Relaxed structures: Fm-3m Cu(110) on C2/c Nb2O5(100)

6 cells of Cu(110) on 2 of Nb2O5(100), with [1-10] along [010]; the film is strained by +3.6% and −3.6% in the plane and −0.5% along its normal. The learned potential PET-MAD placed the film on the substrate, for up to three pairs of terminations. DFT then relaxed up to 6 Å on each side of the interface, with the rest of the substrate held and the rest of the film rigid, and the same atoms of each slab alone.

The strained slab of Fm-3m Cu(110) alone (Cu60), relaxed in r2SCAN+rVV10:
60
Lattice="4.868 0 0 0 11.0894 0 0 0 24" pbc="T T F"
Cu 0.186 0.417 6.458
Cu 2.62 0.417 6.457
Cu 0.187 4.114 6.457
Cu 2.621 4.114 6.458
Cu 0.187 7.809 6.457
Cu 2.621 7.81 6.458
Cu 1.403 2.265 7.564
Cu 3.837 2.265 7.564
Cu 1.404 5.962 7.565
Cu 3.838 5.962 7.565
Cu 1.403 9.658 7.564
Cu 3.838 9.658 7.564
Cu 0.186 0.418 8.879
Cu 2.62 0.417 8.878
Cu 0.186 4.114 8.878
Cu 2.62 4.114 8.879
Cu 0.185 7.81 8.878
Cu 2.62 7.811 8.88
Cu 1.403 2.265 10.102
Cu 3.837 2.265 10.102
Cu 1.402 5.962 10.102
Cu 3.836 5.962 10.102
Cu 1.402 9.659 10.102
Cu 3.836 9.659 10.102
Cu 0.184 0.417 11.363
Cu 2.618 0.417 11.363
Cu 0.184 4.114 11.363
Cu 2.619 4.114 11.364
Cu 0.185 7.811 11.363
Cu 2.619 7.81 11.364
Cu 1.401 2.266 12.619
Cu 3.835 2.266 12.619
Cu 1.401 5.962 12.619
Cu 3.835 5.962 12.619
Cu 1.401 9.659 12.619
Cu 3.835 9.659 12.619
Cu 0.186 0.417 13.85
Cu 2.62 0.417 13.85
Cu 0.186 4.114 13.85
Cu 2.62 4.114 13.85
Cu 0.186 7.81 13.85
Cu 2.62 7.81 13.85
Cu 1.408 2.266 15.071
Cu 3.842 2.266 15.071
Cu 1.408 5.963 15.071
Cu 3.842 5.963 15.071
Cu 1.408 9.659 15.071
Cu 3.842 9.659 15.071
Cu 0.191 0.416 16.371
Cu 2.625 0.416 16.371
Cu 0.191 4.112 16.371
Cu 2.625 4.112 16.371
Cu 0.191 7.809 16.371
Cu 2.625 7.809 16.371
Cu 1.407 2.264 17.482
Cu 3.841 2.264 17.482
Cu 1.407 5.96 17.482
Cu 3.841 5.96 17.482
Cu 1.407 9.657 17.482
Cu 3.841 9.657 17.482
